Relaxed point defects in Zn11Mg3O14 (P3)

Each is one defect in a periodic cell, named by the atoms that it adds and removes. Nearby atoms may have rearranged, and its site needn't be the most stable one. Unless it was free, the lattice is the bulk crystal's, which may come from another functional.

O in place of one Mg atom (Mg8O43Zn33, charge -4), loosely relaxed in r2SCAN+rVV10:
84
Lattice="8.5566 0 -5.1712 -4.2783 7.4102 -5.1712 4.2783 7.4102 5.1712" pbc="T T T"
Mg 5.307 5.934 -7.702
Mg 2.812 7.155 -7.725
Zn 6.634 8.18 -7.46
O 4.725 7.766 -7.251
O 6.204 2.743 -5.807
O -0.542 8.174 -5.849
O 3.072 3.906 -5.682
O 2.437 7.103 -5.742
O 7.756 8.124 -5.75
O 1.87 10.277 -5.743
O 7.36 11.366 -5.743
O 5.564 5.807 -5.645
Zn 4.383 7.479 -5.285
Zn 1.84 5.359 -5.191
Zn 8.03 3.147 -5.122
Zn 4.95 4.076 -5.109
Zn 7.362 6.294 -5.112
Zn -1.23 6.484 -5.102
Zn 3.655 10.744 -5.054
Zn 1.242 8.503 -5.038
Zn 6.773 9.672 -5.003
O 4.904 9.328 -4.9
Zn 6.329 12.894 -4.946
O 8.162 13.644 -3.976
O 9.79 8.442 -3.364
O 2.486 2.093 -3.275
O -1.618 9.694 -3.333
O 0.593 11.769 -3.262
O 5.681 1.016 -3.207
O 7.914 3.319 -3.24
O 1.792 5.308 -3.192
O -1.424 6.355 -3.169
O 4.921 4.161 -3.132
O 7.406 6.344 -3.127
O 4.297 7.312 -3.124
O 1.347 8.511 -3.133
O 6.796 9.569 -2.988
O 3.533 10.741 -3.023
O 9.211 11.485 -3.049
O 6.029 12.757 -2.962
Mg 4.83 9.215 -2.851
Zn 3.045 3.886 -2.694
Zn -0.093 5.033 -2.657
Zn 3.817 0.752 -2.636
Mg 5.553 5.95 -2.645
Mg 2.45 7.06 -2.623
Zn 8.02 8.128 -2.606
Zn 10.46 10.127 -2.615
Zn 1.676 10.29 -2.55
Zn 6.242 2.787 -2.533
Zn 8.679 4.892 -2.513
Zn -1.208 11.34 -2.532
Zn 7.33 11.372 -2.512
Zn 4.212 12.455 -2.47
O 10.97 7.122 -0.887
O 4.848 9.234 -0.759
O 1.372 13.458 -0.841
O 0.662 1.759 -0.725
O 3.056 3.914 -0.723
O 0.011 4.925 -0.68
O 5.555 6.007 -0.652
O 2.412 7.088 -0.639
O 8.001 8.166 -0.614
O 1.713 10.342 -0.554
O 8.715 5.015 -0.542
O 4.247 12.421 -0.487
Zn 4.293 7.455 -0.158
Zn 1.083 8.517 -0.2
Zn 1.823 5.286 -0.071
Zn 7.414 6.38 -0.07
Zn 6.679 9.525 -0.112
Zn 3.593 10.616 -0.086
Zn 2.48 2.144 -0.018
Zn 4.86 4.237 -0.04
Zn 9.856 8.421 0.003
Zn 0.587 11.902 0.155
O 4.315 7.472 1.849
O 1.875 5.317 1.885
O 7.376 6.457 1.892
O 3.714 10.592 1.917
Mg 5.56 6.074 2.421
Mg 2.47 7.077 2.368
Mg 4.938 9.207 2.488
Zn 4.311 7.422 4.98

O in place of one Mg atom (Mg8O43Zn33, charge -1, atomic moments summing to 0.9 μB), loosely relaxed in r2SCAN+rVV10:
84
Lattice="8.5566 0 -5.1712 -4.2783 7.4102 -5.1712 4.2783 7.4102 5.1712" pbc="T T T"
O 4.157 7.071 -8.588
Mg 5.589 6.042 -7.682
Mg 2.394 7.128 -7.685
O 4.497 8.033 -7.534
O 6.136 2.82 -5.825
O 3.079 3.917 -5.774
O 7.949 8.11 -5.765
O -0.617 8.15 -5.812
O 1.808 10.24 -5.764
O 5.52 5.976 -5.739
O 2.422 7.062 -5.742
O 7.359 11.344 -5.75
Zn -1.217 6.389 -5.18
Zn 4.284 7.41 -5.16
Zn 6.777 9.564 -5.163
Zn 3.633 10.635 -5.163
Zn 7.97 3.168 -5.123
Zn 4.92 4.203 -5.135
Zn 1.828 5.29 -5.139
Zn 7.359 6.348 -5.117
Zn 1.198 8.486 -5.117
O 4.904 9.214 -5.098
Zn 6.116 12.735 -5.134
O 2.423 2.138 -3.281
O 5.499 1.071 -3.21
O 7.861 3.262 -3.23
O 4.882 4.231 -3.171
O 1.833 5.301 -3.174
O -1.206 6.37 -3.209
O 7.348 6.355 -3.154
O 1.254 8.458 -3.155
O 9.813 8.481 -3.211
O -1.727 9.543 -3.212
O 0.572 11.687 -3.19
O 9.227 11.722 -3.174
O 6.122 12.771 -3.161
O 4.27 7.33 -3.133
O 6.827 9.583 -3.131
O 3.602 10.671 -3.133
Mg 4.897 9.191 -2.877
Zn 3.653 0.766 -2.617
Zn 6.135 2.823 -2.573
Zn 3.052 3.867 -2.603
Zn -0.003 4.935 -2.611
Zn 8.584 4.89 -2.574
Mg 5.52 5.975 -2.57
Mg 2.454 7.045 -2.565
Zn -0.614 8.144 -2.573
Zn 7.981 8.124 -2.59
Zn 1.782 10.266 -2.591
Zn 10.41 10.259 -2.628
Zn -1.274 11.269 -2.558
Zn 7.379 11.355 -2.588
Zn 4.286 12.391 -2.581
O 4.891 9.188 -0.782
O 0.623 1.808 -0.714
O 11.004 7.07 -0.677
O 1.24 13.442 -0.683
O 3.027 3.876 -0.634
O -0.01 4.943 -0.638
O 8.573 4.968 -0.595
O 5.508 5.986 -0.599
O 2.444 7.057 -0.599
O 7.97 8.124 -0.611
O 1.807 10.259 -0.606
O 4.28 12.382 -0.6
Zn 4.303 7.456 -0.059
Zn 6.702 9.537 -0.105
Zn 3.68 10.578 -0.099
Zn 4.842 4.229 0.014
Zn 1.818 5.284 0
Zn 7.343 6.372 -0.004
Zn 1.225 8.485 -0.014
Zn 9.797 8.485 -0.01
Zn 0.638 11.701 0.025
Zn 2.407 2.126 0.066
O 3.682 10.596 1.893
O 1.839 5.314 1.97
O 7.336 6.394 1.97
O 4.29 7.44 1.952
Mg 5.511 6.016 2.517
Mg 2.453 7.063 2.521
Mg 4.895 9.213 2.5
Zn 4.294 7.472 4.958

O in place of one Mg atom (Mg8O43Zn33, charge -3, atomic moments summing to 0.9 μB), relaxed in r2SCAN+rVV10:
84
Lattice="8.5566 0 -5.1712 -4.2783 7.4102 -5.1712 4.2783 7.4102 5.1712" pbc="T T T"
O 4.048 6.577 -8.927
Mg 2.708 7.19 -7.677
Mg 5.387 5.923 -7.644
O 4.77 7.811 -7.23
O 6.184 2.75 -5.825
O -0.585 8.16 -5.836
O 3.078 3.911 -5.734
O 2.443 7.098 -5.72
O 7.782 8.124 -5.745
O 1.84 10.244 -5.749
O 7.377 11.401 -5.722
O 5.567 5.824 -5.635
Zn 1.845 5.339 -5.173
Zn 4.376 7.427 -5.224
Zn 8.013 3.147 -5.117
Zn 4.941 4.079 -5.105
Zn 7.38 6.296 -5.091
Zn -1.232 6.443 -5.122
Zn 3.632 10.687 -5.094
Zn 1.197 8.484 -5.031
O 4.915 9.279 -4.982
Zn 6.783 9.675 -5.037
Zn 6.201 12.847 -5.028
O 2.468 2.103 -3.292
O 9.793 8.446 -3.342
O -1.703 9.722 -3.316
O 5.622 1.037 -3.193
O 7.883 3.312 -3.239
O 1.796 5.303 -3.191
O -1.378 6.352 -3.169
O 0.604 11.751 -3.249
O 4.895 4.179 -3.141
O 7.386 6.356 -3.122
O 4.283 7.313 -3.136
O 1.292 8.498 -3.123
O 3.573 10.722 -3.064
O 9.211 11.54 -3.118
O 6.08 12.791 -3.059
O 6.798 9.58 -3.032
Mg 4.848 9.2 -2.862
Zn 3.032 3.874 -2.669
Zn 3.763 0.757 -2.629
Zn -0.068 5.008 -2.632
Mg 5.538 5.953 -2.625
Mg 2.434 7.062 -2.618
Zn 8.013 8.134 -2.604
Zn 10.439 10.149 -2.629
Zn 1.716 10.276 -2.581
Zn 7.34 11.378 -2.557
Zn 6.202 2.808 -2.544
Zn 8.656 4.892 -2.546
Zn -1.198 11.35 -2.533
Zn 4.256 12.442 -2.517
Zn -1.722 8.152 -2.334
O 10.992 7.086 -0.814
O 4.868 9.21 -0.771
O 1.329 13.434 -0.807
O 0.649 1.789 -0.749
O 3.057 3.907 -0.706
O 0.016 4.928 -0.659
O 8.648 4.984 -0.566
O 5.533 6.001 -0.64
O 2.416 7.074 -0.637
O 8.004 8.15 -0.615
O 1.76 10.309 -0.584
O 4.267 12.414 -0.536
Zn 1.115 8.503 -0.182
Zn 7.381 6.378 -0.054
Zn 4.281 7.45 -0.126
Zn 6.694 9.526 -0.121
Zn 3.636 10.605 -0.101
Zn 2.453 2.15 -0.008
Zn 4.861 4.229 -0.032
Zn 1.836 5.278 -0.043
Zn 9.849 8.429 0.016
Zn 0.651 11.825 0.098
O 1.871 5.33 1.914
O 7.373 6.437 1.91
O 4.307 7.468 1.878
O 3.695 10.604 1.9
Mg 5.552 6.063 2.44
Mg 2.467 7.082 2.419
Mg 4.924 9.22 2.472
Zn 4.328 7.448 4.962

O in place of one Mg atom (Mg8O43Zn33, charge +1, atomic moments summing to 0.9 μB), loosely relaxed in r2SCAN+rVV10:
84
Lattice="8.5566 0 -5.1712 -4.2783 7.4102 -5.1712 4.2783 7.4102 5.1712" pbc="T T T"
O 4.258 7.53 -8.292
Mg 5.567 6.041 -7.721
Mg 2.368 7.092 -7.701
O 4.326 8.838 -7.628
O 6.11 2.821 -5.812
O 3.062 3.871 -5.802
O 5.506 5.995 -5.781
O 2.432 7.038 -5.761
O -0.616 8.122 -5.8
O 7.958 8.087 -5.783
O 1.825 10.219 -5.776
O 7.334 11.29 -5.775
O 4.889 9.081 -5.714
Zn 7.947 3.159 -5.197
Zn 4.89 4.223 -5.17
Zn 1.824 5.258 -5.159
Zn -1.191 6.346 -5.177
Zn 6.735 9.506 -5.219
Zn 3.673 10.541 -5.201
Zn 6.115 12.706 -5.155
Zn 7.346 6.331 -5.138
Zn 4.253 7.338 -5.086
Zn 1.207 8.458 -5.143
O 7.865 3.185 -3.266
O -1.632 9.557 -3.272
O 5.48 1.057 -3.211
O 2.433 2.113 -3.22
O 4.882 4.239 -3.196
O 1.842 5.289 -3.19
O 7.343 6.303 -3.171
O -1.205 6.368 -3.202
O 1.265 8.451 -3.175
O 9.777 8.482 -3.189
O 6.712 9.519 -3.23
O 3.688 10.566 -3.218
O 0.623 11.655 -3.17
O 9.158 11.745 -3.191
O 6.136 12.741 -3.185
O 4.29 7.383 -3.131
Zn 3.65 0.706 -2.607
Zn 6.08 2.813 -2.581
Zn 3.057 3.86 -2.589
Zn 0.006 4.936 -2.6
Zn 8.579 4.871 -2.581
Mg 5.514 5.973 -2.563
Mg 2.458 7.03 -2.561
Zn -0.574 8.118 -2.581
Zn 7.938 8.099 -2.616
Mg 4.895 9.159 -2.588
Zn 1.85 10.235 -2.595
Zn 10.349 10.277 -2.617
Zn -1.223 11.29 -2.574
Zn 7.333 11.28 -2.606
Zn 4.29 12.342 -2.613
O 0.632 1.794 -0.687
O 3.056 3.878 -0.609
O 0.002 4.928 -0.618
O 8.568 4.904 -0.606
O 5.504 5.977 -0.598
O 2.449 7.045 -0.599
O 11.015 7.073 -0.598
O 7.94 8.09 -0.636
O 4.891 9.162 -0.619
O 1.82 10.24 -0.617
O 4.277 12.335 -0.635
O 1.217 13.447 -0.587
Zn 2.417 2.116 0.002
Zn 4.886 4.221 0.027
Zn 1.826 5.287 0.021
Zn 7.346 6.327 0.004
Zn 4.286 7.395 0.03
Zn 1.232 8.466 0.006
Zn 9.757 8.486 -0.012
Zn 6.736 9.519 -0.021
Zn 3.66 10.576 -0.01
Zn 0.614 11.658 0.006
O 1.84 5.299 1.999
O 7.324 6.337 1.978
O 4.271 7.407 2.018
O 3.644 10.595 1.962
Mg 4.879 9.195 2.515
Mg 5.504 6.007 2.596
Mg 2.429 7.069 2.583
Zn 4.289 7.477 5.072

O in place of one Zn atom (Mg9O43Zn32, charge +2), relaxed in r2SCAN+rVV10:
84
Lattice="8.5566 0 -5.1712 -4.2783 7.4102 -5.1712 4.2783 7.4102 5.1712" pbc="T T T"
O 4.275 7.404 -8.352
Mg 2.44 7.052 -7.759
Mg 5.459 6 -7.718
Mg 4.881 9.119 -7.729
O -0.585 8.086 -5.858
O 6.114 2.823 -5.781
O 3.047 3.89 -5.764
O 5.48 6.006 -5.757
O 2.432 7.071 -5.789
O 4.899 9.173 -5.788
O 1.84 10.25 -5.81
O 7.324 11.27 -5.764
O 7.934 8.114 -5.59
Zn 7.946 3.174 -5.173
Zn 4.886 4.228 -5.156
Zn 1.821 5.307 -5.161
Zn -1.233 6.37 -5.172
Zn 7.319 6.36 -5.171
Zn 1.207 8.495 -5.195
Zn 3.665 10.589 -5.165
Zn 8.544 14.808 -5.159
Zn 4.247 7.419 -5.112
Zn 6.719 9.506 -5.124
Zn 6.091 12.704 -5.145
O 5.536 1.062 -3.216
O 2.422 2.127 -3.178
O 8.018 3.14 -3.201
O 4.901 4.241 -3.187
O 1.823 5.319 -3.185
O -1.296 6.303 -3.223
O 7.325 6.343 -3.182
O 9.79 8.467 -3.191
O 1.251 8.582 -3.243
O -1.645 9.299 -3.232
O 6.693 9.525 -3.158
O 3.662 10.59 -3.195
O 0.619 11.676 -3.208
O 9.154 11.659 -3.175
O 6.114 12.702 -3.184
O 4.229 7.423 -3.147
O -0.781 8.294 -2.931
Zn 3.693 0.715 -2.676
Zn 6.143 2.832 -2.618
Zn 3.057 3.902 -2.618
Zn 8.549 4.935 -2.598
Zn -0.003 4.978 -2.584
Mg 5.478 6.017 -2.6
Mg 2.377 7.088 -2.576
Zn 7.953 8.12 -2.588
Mg 4.863 9.178 -2.568
Zn 10.37 10.241 -2.588
Zn 1.838 10.288 -2.557
Zn 7.329 11.275 -2.574
Zn 4.279 12.357 -2.595
Zn -1.142 11.386 -2.514
O 0.618 1.755 -0.619
O 3.051 3.883 -0.606
O -0.018 4.941 -0.61
O 8.551 4.94 -0.622
O 5.487 6.013 -0.631
O 10.995 7.037 -0.643
O 2.417 7.067 -0.61
O 7.94 8.127 -0.608
O 4.872 9.189 -0.601
O 1.833 10.254 -0.591
O 4.268 12.363 -0.612
O 1.216 13.41 -0.64
Zn 2.479 2.084 -0.225
Zn 4.895 4.243 -0.015
Zn 1.815 5.298 -0.008
Zn 7.321 6.353 -0.013
Zn 4.261 7.415 0.014
Zn 1.198 8.493 -0.007
Zn 9.786 8.462 -0.012
Zn 6.707 9.536 0.01
Zn 3.667 10.61 0.028
Zn 0.611 11.663 0.031
O 1.847 5.238 1.973
O 7.337 6.353 1.954
O 4.265 7.415 1.989
O 3.655 10.617 1.999
Mg 5.514 6.031 2.564
Mg 2.436 7.039 2.559
Mg 4.86 9.182 2.563

O in place of one Zn atom (Mg9O43Zn32, charge -2), loosely relaxed in r2SCAN+rVV10:
84
Lattice="8.5566 0 -5.1712 -4.2783 7.4102 -5.1712 4.2783 7.4102 5.1712" pbc="T T T"
O 4.266 7.41 -8.353
Mg 2.449 7.056 -7.782
Mg 5.554 6.071 -7.728
Mg 4.905 9.115 -7.648
O -0.582 8.089 -5.854
O 6.149 2.837 -5.776
O 3.06 3.871 -5.79
O 5.499 5.999 -5.764
O 2.444 7.044 -5.83
O 1.802 10.222 -5.836
O 7.376 11.315 -5.768
O 4.775 9.17 -5.684
Zn 6.75 9.448 -5.373
Zn 4.89 4.226 -5.191
Zn 1.847 5.294 -5.171
Zn 7.351 6.253 -5.151
Zn 6.127 12.693 -5.156
Zn 7.99 3.102 -5.136
Zn -1.181 6.363 -5.104
Zn -4.24 7.377 -5.138
Zn 4.249 7.379 -5.096
O 8.009 8.026 -5.116
Zn 1.216 8.449 -5.107
Zn 3.596 10.597 -5.109
O 5.525 1.031 -3.277
O 2.461 2.07 -3.259
O -1.262 6.081 -3.255
O -2.017 9.881 -3.333
O 7.975 3.101 -3.167
O 4.898 4.211 -3.211
O 1.88 5.268 -3.196
O 1.414 8.478 -3.237
O 6.64 9.569 -3.225
O 3.637 10.608 -3.152
O 0.648 11.681 -3.215
O 6.117 12.726 -3.197
O 7.311 6.226 -3.118
O 4.285 7.356 -3.131
O 9.902 8.532 -3.122
O 9.15 11.706 -3.142
Zn 7.956 8.123 -2.899
Zn 3.712 0.681 -2.651
Zn 6.119 2.792 -2.634
Zn 3.07 3.826 -2.632
Zn 0.033 4.919 -2.58
Zn 8.588 4.883 -2.58
Mg 5.495 5.955 -2.57
Mg 2.423 7.039 -2.57
Mg 4.851 9.167 -2.638
Zn 1.77 10.19 -2.564
Zn 10.433 10.326 -2.601
Zn 7.315 11.257 -2.619
Zn 4.286 12.35 -2.611
Zn -1.148 11.436 -2.54
O -1.67 8.816 -2.284
O 7.965 8.107 -0.767
O 0.653 1.717 -0.657
O 4.889 9.167 -0.651
O 1.255 13.409 -0.665
O 3.053 3.863 -0.646
O 0.038 4.859 -0.589
O 8.583 4.906 -0.598
O 5.502 5.976 -0.609
O 2.469 7.041 -0.607
O 11.039 7.043 -0.62
O 1.853 10.267 -0.581
O 4.311 12.355 -0.649
Zn 2.505 2.06 -0.057
Zn 7.37 6.369 -0.098
Zn 9.769 8.461 -0.1
Zn 6.751 9.484 -0.091
Zn 4.884 4.207 -0.01
Zn 1.849 5.287 0.013
Zn 4.296 7.411 0.004
Zn 1.281 8.49 0.015
Zn 3.701 10.612 0.002
Zn 0.65 11.678 0.064
O 7.358 6.349 1.894
O 1.844 5.368 1.985
O 4.322 7.381 1.983
O 3.74 10.524 1.968
Mg 5.567 5.999 2.555
Mg 2.487 7.095 2.593
Mg 4.932 9.137 2.555

O in place of one Zn atom (Mg9O43Zn32, charge -4), loosely relaxed in r2SCAN+rVV10:
84
Lattice="8.5566 0 -5.1712 -4.2783 7.4102 -5.1712 4.2783 7.4102 5.1712" pbc="T T T"
Mg 4.839 9.052 -8.022
Mg 2.413 7.008 -7.705
Mg 5.548 5.885 -7.64
O 4.267 7.254 -7.604
O 6.159 2.811 -5.798
O 3.054 3.869 -5.826
O -0.702 8.127 -5.784
O 4.92 9.215 -5.82
O 7.357 11.297 -5.774
O 2.256 7.03 -5.717
O 7.929 8.098 -5.731
O 1.841 10.197 -5.731
O 5.512 5.853 -5.628
Zn 4.224 7.386 -5.458
Zn 8.11 3.055 -5.192
Zn 6.72 9.547 -5.233
Zn 3.696 10.566 -5.23
Zn 6.142 12.715 -5.172
Zn 4.871 4.102 -5.078
Zn 1.81 5.227 -5.121
Zn -1.234 6.342 -5.072
Zn 1.102 8.485 -5.133
Zn 7.268 6.395 -5.034
O 2.48 1.956 -3.389
O 4.242 7.374 -3.3
O 5.518 1.024 -3.154
O 1.835 5.263 -3.188
O 1.195 8.425 -3.159
O 9.794 8.392 -3.238
O 6.71 9.51 -3.217
O 3.646 10.546 -3.217
O 9.16 11.595 -3.175
O 0.661 11.714 -3.158
O 6.08 12.684 -3.187
O 7.88 3.229 -3.069
O 4.751 4.161 -3.111
O -1.172 6.213 -3.091
O 7.272 6.367 -3.067
O -1.763 9.503 -3.079
Mg 5.413 5.95 -2.658
Mg 2.44 7.01 -2.663
Mg 4.866 9.112 -2.718
Zn 3.672 0.672 -2.585
Zn 6.074 2.821 -2.555
Zn 8.574 4.951 -2.584
Zn 7.973 8.125 -2.591
Zn 1.782 10.219 -2.629
Zn 10.366 10.164 -2.595
Zn -1.185 11.267 -2.607
Zn 7.318 11.285 -2.625
Zn 4.238 12.327 -2.623
Zn -0.648 8.028 -2.55
Zn 2.861 3.706 -2.403
Zn 0.061 4.705 -2.412
O 1.079 3.122 -1.502
O 5.533 6.034 -0.68
O 2.451 6.985 -0.679
O 10.844 6.997 -0.695
O 4.857 9.134 -0.74
O 1.77 10.146 -0.67
O 4.288 12.335 -0.657
O 8.549 4.938 -0.582
O 8.01 8.148 -0.639
O 1.39 13.24 -0.641
O 3.237 3.875 -0.42
O -0.085 5.058 -0.409
Zn 3.608 10.583 -0.153
Zn 6.705 9.502 -0.125
Zn 2.192 2.091 -0.019
Zn 5.014 4.283 0.047
Zn 1.823 5.16 -0.024
Zn 7.369 6.396 -0.045
Zn 4.262 7.379 -0.02
Zn 1.231 8.386 -0.033
Zn 9.906 8.45 0.036
Zn 0.629 11.655 0.011
O 0.433 1.393 0.371
O 3.531 10.507 1.768
O 7.315 6.329 1.929
O 1.858 5.283 1.977
O 4.288 7.415 1.955
Mg 4.888 9.218 2.418
Mg 2.477 7.025 2.602
Mg 5.514 6.05 2.665

O in place of one Zn atom (Mg9O43Zn32, charge +1, atomic moments summing to 0.9 μB), loosely relaxed in r2SCAN+rVV10:
84
Lattice="8.5566 0 -5.1712 -4.2783 7.4102 -5.1712 4.2783 7.4102 5.1712" pbc="T T T"
O 4.277 7.405 -8.351
Mg 2.442 7.049 -7.759
Mg 5.469 5.995 -7.723
Mg 4.808 9.139 -7.708
O 6.114 2.826 -5.791
O 3.055 3.882 -5.757
O 5.494 6.012 -5.768
O 2.445 7.059 -5.798
O -0.594 8.084 -5.826
O 4.879 9.175 -5.775
O 1.836 10.227 -5.809
O 7.331 11.294 -5.773
O 7.93 8.151 -5.644
Zn 7.941 3.179 -5.178
Zn 4.899 4.241 -5.167
Zn 1.833 5.306 -5.154
Zn -1.222 6.356 -5.159
Zn 7.347 6.378 -5.201
Zn 8.549 14.798 -5.155
Zn 4.261 7.408 -5.104
Zn 1.215 8.467 -5.123
Zn 6.707 9.534 -5.133
Zn 3.652 10.592 -5.14
Zn 6.095 12.711 -5.147
O -1.313 6.128 -3.275
O 5.539 1.053 -3.225
O 2.433 2.109 -3.163
O 7.983 3.156 -3.207
O 4.908 4.242 -3.194
O 1.833 5.29 -3.18
O 7.329 6.341 -3.201
O 1.344 8.515 -3.223
O 9.781 8.473 -3.201
O -1.79 9.489 -3.184
O 6.682 9.533 -3.159
O 3.67 10.595 -3.181
O 0.634 11.678 -3.213
O 9.141 11.654 -3.179
O 6.126 12.708 -3.189
O 4.257 7.408 -3.142
O -0.986 8.482 -2.775
Zn 3.712 0.7 -2.654
Zn 6.121 2.823 -2.61
Zn 3.076 3.89 -2.623
Zn -0.001 4.938 -2.6
Zn 8.544 4.939 -2.6
Mg 5.5 6.008 -2.601
Mg 2.405 7.058 -2.561
Zn 7.936 8.119 -2.618
Mg 4.857 9.175 -2.565
Zn 1.816 10.239 -2.571
Zn 10.363 10.239 -2.597
Zn 7.318 11.273 -2.562
Zn 4.286 12.351 -2.596
Zn -1.132 11.462 -2.521
O 1.222 13.416 -0.651
O 0.612 1.752 -0.621
O 3.065 3.886 -0.607
O -0.001 4.934 -0.618
O 8.559 4.93 -0.623
O 5.503 6.006 -0.631
O 11.002 7.045 -0.647
O 2.437 7.061 -0.595
O 7.943 8.126 -0.625
O 4.877 9.183 -0.596
O 1.837 10.267 -0.594
O 4.287 12.353 -0.623
Zn 2.463 2.102 -0.261
Zn 4.914 4.239 -0.02
Zn 1.821 5.299 -0.011
Zn 7.339 6.355 -0.025
Zn 4.274 7.409 0.013
Zn 1.207 8.492 -0.031
Zn 9.783 8.466 -0.028
Zn 6.713 9.525 0.009
Zn 3.668 10.606 0.024
Zn 0.618 11.669 0.026
O 7.351 6.354 1.949
O 1.836 5.275 1.971
O 4.27 7.396 1.993
O 3.659 10.565 1.995
Mg 5.535 6.024 2.556
Mg 2.43 7.064 2.553
Mg 4.871 9.155 2.562

O in place of one Zn atom (Mg9O43Zn32, charge -1, atomic moments summing to 0.9 μB), loosely relaxed in r2SCAN+rVV10:
84
Lattice="8.5566 0 -5.1712 -4.2783 7.4102 -5.1712 4.2783 7.4102 5.1712" pbc="T T T"
O 4.253 7.397 -8.37
Mg 2.436 7.053 -7.779
Mg 5.506 6.04 -7.735
Mg 4.877 9.096 -7.684
O 6.138 2.829 -5.79
O 3.066 3.877 -5.765
O 5.49 6.005 -5.774
O 2.455 7.052 -5.825
O -0.576 8.094 -5.847
O 1.826 10.22 -5.836
O 7.352 11.27 -5.782
O 4.844 9.176 -5.735
O 7.96 8.084 -5.268
Zn 7.973 3.14 -5.157
Zn 4.904 4.231 -5.178
Zn 1.849 5.305 -5.163
Zn 7.334 6.297 -5.166
Zn 6.703 9.502 -5.173
Zn 6.125 12.689 -5.163
Zn -1.195 6.369 -5.131
Zn 4.255 7.396 -5.096
Zn 1.224 8.458 -5.096
Zn 3.62 10.585 -5.122
O 5.525 1.037 -3.272
O -1.948 9.708 -3.304
O 2.451 2.091 -3.219
O 7.993 3.11 -3.187
O 4.914 4.223 -3.202
O 1.872 5.286 -3.187
O -1.281 6.196 -3.242
O 1.416 8.491 -3.226
O 9.868 8.486 -3.166
O 6.659 9.559 -3.151
O 3.674 10.602 -3.165
O 0.657 11.679 -3.214
O 9.16 11.678 -3.167
O 6.126 12.712 -3.201
O 7.336 6.261 -3.145
O 4.303 7.376 -3.133
Zn 7.962 8.118 -2.799
Zn 3.712 0.691 -2.653
Zn 6.13 2.795 -2.634
Zn 3.081 3.853 -2.629
Zn 8.583 4.888 -2.581
Zn 0.023 4.983 -2.583
Mg 5.516 5.972 -2.573
Mg 2.439 7.054 -2.57
Mg 4.854 9.168 -2.574
Zn 1.807 10.206 -2.574
Zn 10.413 10.271 -2.611
Zn 7.334 11.278 -2.578
Zn 4.291 12.352 -2.6
O -1.585 8.552 -2.481
Zn -1.12 11.382 -2.548
O 0.637 1.738 -0.653
O 7.951 8.11 -0.723
O 1.239 13.41 -0.652
O 3.068 3.869 -0.629
O 0.025 4.901 -0.599
O 8.579 4.908 -0.605
O 5.508 5.983 -0.611
O 2.466 7.042 -0.603
O 11.018 7.033 -0.643
O 4.883 9.172 -0.602
O 1.855 10.265 -0.589
O 4.305 12.365 -0.628
Zn 2.489 2.078 -0.144
Zn 7.367 6.36 -0.063
Zn 9.769 8.457 -0.087
Zn 4.912 4.21 -0.012
Zn 1.847 5.289 0.002
Zn 4.293 7.4 0.019
Zn 1.253 8.486 -0.027
Zn 6.746 9.498 -0.046
Zn 3.688 10.618 0.019
Zn 0.634 11.661 0.037
Zn 0.009 14.801 0.009
O 7.358 6.35 1.92
O 1.864 5.286 1.981
O 4.307 7.392 1.995
O 3.715 10.589 1.989
Mg 4.9 9.163 2.548
Mg 5.557 6.009 2.563
Mg 2.47 7.054 2.568

O in place of one Zn atom (Mg9O43Zn32, charge -3, atomic moments summing to 0.9 μB), loosely relaxed in r2SCAN+rVV10:
84
Lattice="8.5566 0 -5.1712 -4.2783 7.4102 -5.1712 4.2783 7.4102 5.1712" pbc="T T T"
Mg 4.86 9.116 -7.919
Mg 5.527 5.921 -7.7
Mg 2.406 7.012 -7.708
O 4.257 7.309 -7.716
O 6.151 2.797 -5.786
O 3.06 3.875 -5.813
O -0.678 8.117 -5.788
O 7.929 8.111 -5.758
O 4.915 9.21 -5.815
O 1.846 10.201 -5.75
O 7.348 11.284 -5.777
O 5.522 5.875 -5.691
O 2.296 7.014 -5.711
Zn 4.242 7.378 -5.429
Zn 6.719 9.536 -5.198
Zn 3.69 10.564 -5.193
Zn 6.146 12.716 -5.17
Zn 8.036 3.048 -5.138
Zn 4.883 4.132 -5.1
Zn 1.813 5.222 -5.107
Zn -1.241 6.333 -5.111
Zn 7.291 6.387 -5.081
Zn 1.135 8.478 -5.147
O 2.466 2.027 -3.35
O 4.247 7.374 -3.296
O 5.51 1.036 -3.154
O 1.21 8.418 -3.174
O 9.803 8.413 -3.238
O 6.701 9.509 -3.197
O 3.648 10.552 -3.197
O 9.159 11.6 -3.177
O 0.654 11.693 -3.18
O 6.078 12.684 -3.188
O 7.909 3.247 -3.114
O 4.804 4.184 -3.133
O 1.816 5.203 -3.146
O -1.192 6.26 -3.132
O 7.295 6.373 -3.113
O -1.774 9.522 -3.122
Mg 5.445 5.969 -2.654
Mg 2.439 6.988 -2.666
Mg 4.859 9.115 -2.677
Zn 3.662 0.693 -2.593
Zn 6.098 2.822 -2.566
Zn 8.583 4.978 -2.571
Zn -0.632 8.053 -2.571
Zn 7.981 8.129 -2.593
Zn 1.786 10.211 -2.617
Zn 10.369 10.181 -2.592
Zn -1.185 11.282 -2.6
Zn 7.317 11.286 -2.615
Zn 4.236 12.338 -2.61
Zn 2.944 3.716 -2.438
Zn 0.005 4.764 -2.444
O 0.976 2.819 -1.242
O 5.535 6.029 -0.682
O 2.446 6.991 -0.687
O 10.828 7 -0.698
O 4.849 9.143 -0.698
O 1.775 10.153 -0.656
O 1.37 13.245 -0.655
O 8.546 4.926 -0.584
O 7.975 8.146 -0.635
O 4.297 12.334 -0.645
O 3.209 3.884 -0.499
O -0.059 5.043 -0.492
Zn 6.7 9.515 -0.11
Zn 3.598 10.595 -0.124
Zn 2.268 2.044 0.029
Zn 4.994 4.276 0.029
Zn 1.827 5.179 -0.032
Zn 7.369 6.383 -0.036
Zn 4.256 7.368 -0.028
Zn 1.226 8.389 -0.035
Zn 9.86 8.433 0.032
Zn 0.622 11.658 0.008
O 0.417 1.276 0.419
O 3.572 10.552 1.817
O 7.315 6.347 1.937
O 4.283 7.406 1.945
O 1.859 5.284 1.957
Mg 4.879 9.2 2.396
Mg 5.506 6.034 2.645
Mg 2.472 7.028 2.598
